Relaxed structures: P63/mmc Ti(0001) on P-4m2 InGaSb2(100) [zincblende (110)]

15 cells of Ti(0001) on 4 of InGaSb2(100), with [11-20] along [010]; the film is strained by +1.1% and +0.7% in the plane and −0.5% along its normal. The learned potential PET-MAD placed the film on the substrate, for up to three pairs of terminations. DFT then relaxed up to 6 Å on each side of the interface, with the rest of the substrate held and the rest of the film rigid, and the same atoms of each slab alone.

The strained slab of P63/mmc Ti(0001) alone (Ti75), relaxed in r2SCAN+rVV10:
75
Lattice="-8.8893 0 0 -4.4447 -12.7764 0 0 0 22.4" pbc="T T F"
Ti -10.065 -10.898 6.736
Ti -7.094 -10.887 6.731
Ti -4.137 -10.889 6.715
Ti -11.539 -8.34 6.736
Ti -8.573 -8.334 6.72
Ti -5.614 -8.335 6.728
Ti -10.059 -5.781 6.723
Ti -7.099 -5.784 6.731
Ti -4.13 -5.78 6.723
Ti -8.579 -3.226 6.726
Ti -5.613 -3.22 6.731
Ti -2.651 -3.223 6.73
Ti -7.095 -0.674 6.734
Ti -4.133 -0.674 6.72
Ti -1.169 -0.667 6.729
Ti -13.02 -12.603 8.864
Ti -10.047 -12.615 8.869
Ti -7.097 -12.612 8.865
Ti -11.543 -10.062 8.869
Ti -5.606 -10.056 8.865
Ti -8.579 -10.049 8.864
Ti -10.05 -7.498 8.864
Ti -7.093 -7.503 8.867
Ti -4.13 -7.495 8.866
Ti -8.577 -4.944 8.867
Ti -5.609 -4.945 8.863
Ti -2.647 -4.946 8.864
Ti -7.096 -2.393 8.869
Ti -4.128 -2.386 8.867
Ti -1.163 -2.387 8.867
Ti -10.061 -10.904 11.205
Ti -7.098 -10.904 11.205
Ti -4.134 -10.904 11.205
Ti -11.542 -8.348 11.205
Ti -8.579 -8.348 11.205
Ti -5.616 -8.348 11.205
Ti -10.061 -5.793 11.205
Ti -7.098 -5.793 11.205
Ti -4.134 -5.793 11.205
Ti -8.579 -3.238 11.205
Ti -5.616 -3.238 11.205
Ti -2.653 -3.238 11.205
Ti -7.098 -0.683 11.205
Ti -4.134 -0.683 11.205
Ti -1.171 -0.683 11.205
Ti -13.03 -12.618 13.551
Ti -10.066 -12.618 13.551
Ti -7.103 -12.618 13.551
Ti -11.548 -10.062 13.551
Ti -8.585 -10.062 13.551
Ti -5.622 -10.062 13.551
Ti -10.066 -7.507 13.551
Ti -7.103 -7.507 13.551
Ti -4.14 -7.507 13.551
Ti -8.585 -4.952 13.551
Ti -5.622 -4.952 13.551
Ti -2.659 -4.952 13.551
Ti -7.103 -2.397 13.551
Ti -4.14 -2.397 13.551
Ti -1.177 -2.397 13.551
Ti -10.067 -10.904 15.709
Ti -7.104 -10.904 15.709
Ti -4.141 -10.904 15.709
Ti -11.549 -8.349 15.709
Ti -8.586 -8.349 15.709
Ti -5.622 -8.349 15.709
Ti -10.067 -5.794 15.709
Ti -7.104 -5.794 15.709
Ti -4.141 -5.794 15.709
Ti -8.585 -3.239 15.709
Ti -5.622 -3.239 15.709
Ti -2.659 -3.239 15.709
Ti -7.104 -0.683 15.709
Ti -4.141 -0.683 15.709
Ti -1.178 -0.683 15.709

The interface (Ga20In20Sb40Ti75), relaxed in r2SCAN+rVV10:
155
Lattice="-8.8893 0 0 -4.4447 -12.7764 0 0 0 44.8" pbc="T T F"
Sb -8.892 -11.217 6.515
Sb -4.447 -11.217 6.515
Sb -8.892 -4.829 6.515
Sb -4.447 -4.829 6.515
Ga -11.115 -10.019 7.375
Ga -6.67 -10.019 7.375
Ga -6.67 -3.631 7.375
Ga -2.225 -3.631 7.375
In -8.887 -12.697 8.947
In -4.442 -12.697 8.947
In -8.887 -6.309 8.947
In -4.442 -6.309 8.947
Sb -11.112 -8.041 9.108
Sb -6.668 -8.041 9.108
Sb -6.668 -1.653 9.108
Sb -2.223 -1.653 9.108
Sb -8.889 -11.069 11.275
Sb -4.445 -11.069 11.275
Ga -11.112 -9.582 11.275
Ga -6.667 -9.582 11.275
Sb -8.889 -4.681 11.275
Sb -4.445 -4.681 11.275
Ga -6.667 -3.194 11.275
Ga -2.222 -3.194 11.275
Sb -11.112 -8.096 13.498
Sb -6.667 -8.096 13.498
In -8.889 -6.388 13.498
In -4.445 -6.388 13.498
Sb -6.667 -1.708 13.498
Sb -2.222 -1.708 13.498
In -4.445 0 13.498
In 0 0 13.498
Sb -8.889 -11.069 15.72
Sb -4.445 -11.069 15.72
Ga -11.112 -9.582 15.72
Ga -6.667 -9.582 15.72
Sb -8.889 -4.681 15.72
Sb -4.445 -4.681 15.72
Ga -6.667 -3.194 15.72
Ga -2.222 -3.194 15.72
Sb -11.112 -8.096 17.942
Sb -6.667 -8.096 17.942
In -8.889 -6.388 17.942
In -4.445 -6.388 17.942
Sb -6.667 -1.708 17.942
Sb -2.222 -1.708 17.942
In -4.445 0 17.942
In 0 0 17.942
Sb -8.889 -11.069 20.165
Sb -4.445 -11.069 20.165
Ga -11.112 -9.582 20.165
Ga -6.667 -9.582 20.165
Sb -8.889 -4.681 20.165
Sb -4.445 -4.681 20.165
Ga -6.667 -3.194 20.165
Ga -2.222 -3.194 20.165
In -8.898 -6.561 22.246
In -8.895 -12.713 22.424
In -4.447 -12.698 22.438
Sb -11.123 -8.199 22.438
Sb -6.632 -8.169 22.427
In -4.414 -6.449 22.351
Sb -6.67 -1.625 22.354
Sb -2.227 -1.634 22.365
Sb -8.955 -4.705 24.304
Ga -6.745 -3.258 24.434
Sb -4.466 -4.648 24.488
Ga -2.227 -3.164 24.536
Sb -4.403 -11.026 24.72
Ga -6.718 -9.606 24.713
Sb -8.908 -11.139 24.755
Ga -11.067 -9.51 24.812
In -4.458 -6.031 26.883
In -8.553 -5.41 26.914
In -12.993 -12.588 27.005
Sb -6.861 -8.195 27
Sb -11.056 -7.872 26.994
Sb -1.999 -2.014 26.966
In -8.684 -12.665 27.096
Sb -6.873 -2.77 27.085
Ti -4.712 -9.22 29.045
Ti -1.766 -4.142 29.131
Ti -4.754 -4.04 29.106
Ti -9.016 -1.64 29.126
Ti -6.176 -11.784 29.17
Ti -9.144 -6.875 29.18
Ti -6.203 -6.553 29.174
Ti -6.12 -1.345 29.202
Ti -10.67 -9.402 29.291
Ti -7.658 -9.421 29.338
Ti -7.769 -4.235 29.332
Ti -3.294 -6.599 29.351
Ti -3.327 -1.471 29.351
Ti -12.169 -11.758 29.529
Ti -9.187 -11.748 29.597
Ti -3.286 -8.43 31.408
Ti -6.13 -8.301 31.354
Ti -10.561 -5.817 31.41
Ti -3.244 -3.373 31.413
Ti -6.181 -3.248 31.368
Ti -1.651 -0.672 31.385
Ti -4.838 -10.825 31.476
Ti -9.212 -8.448 31.464
Ti -7.732 -5.941 31.494
Ti -4.811 -5.739 31.462
Ti -9.266 -3.259 31.462
Ti -7.696 -0.818 31.506
Ti -7.589 -11.034 31.572
Ti -10.695 -10.903 31.627
Ti -4.783 -0.777 31.594
Ti -12.152 -11.803 33.777
Ti -9.188 -11.803 33.777
Ti -6.225 -11.803 33.777
Ti -10.67 -9.248 33.777
Ti -7.707 -9.248 33.777
Ti -4.744 -9.248 33.777
Ti -9.188 -6.693 33.777
Ti -6.225 -6.693 33.777
Ti -3.262 -6.693 33.777
Ti -7.707 -4.138 33.777
Ti -4.744 -4.138 33.777
Ti -1.781 -4.138 33.777
Ti -9.188 -1.582 33.777
Ti -6.225 -1.582 33.777
Ti -3.262 -1.582 33.777
Ti -10.676 -10.962 36.123
Ti -7.713 -10.962 36.123
Ti -4.75 -10.962 36.123
Ti -9.194 -8.407 36.123
Ti -6.231 -8.407 36.123
Ti -3.268 -8.407 36.123
Ti -10.676 -5.852 36.123
Ti -7.713 -5.852 36.123
Ti -4.75 -5.852 36.123
Ti -9.194 -3.296 36.123
Ti -6.231 -3.296 36.123
Ti -3.268 -3.296 36.123
Ti -7.713 -0.741 36.123
Ti -4.75 -0.741 36.123
Ti -1.787 -0.741 36.123
Ti -12.158 -11.804 38.282
Ti -9.195 -11.804 38.282
Ti -6.232 -11.804 38.282
Ti -10.676 -9.249 38.282
Ti -7.713 -9.249 38.282
Ti -4.75 -9.249 38.282
Ti -9.195 -6.694 38.282
Ti -6.232 -6.694 38.282
Ti -3.269 -6.694 38.282
Ti -7.713 -4.138 38.282
Ti -4.75 -4.138 38.282
Ti -1.787 -4.138 38.282
Ti -9.195 -1.583 38.282
Ti -6.232 -1.583 38.282
Ti -3.269 -1.583 38.282
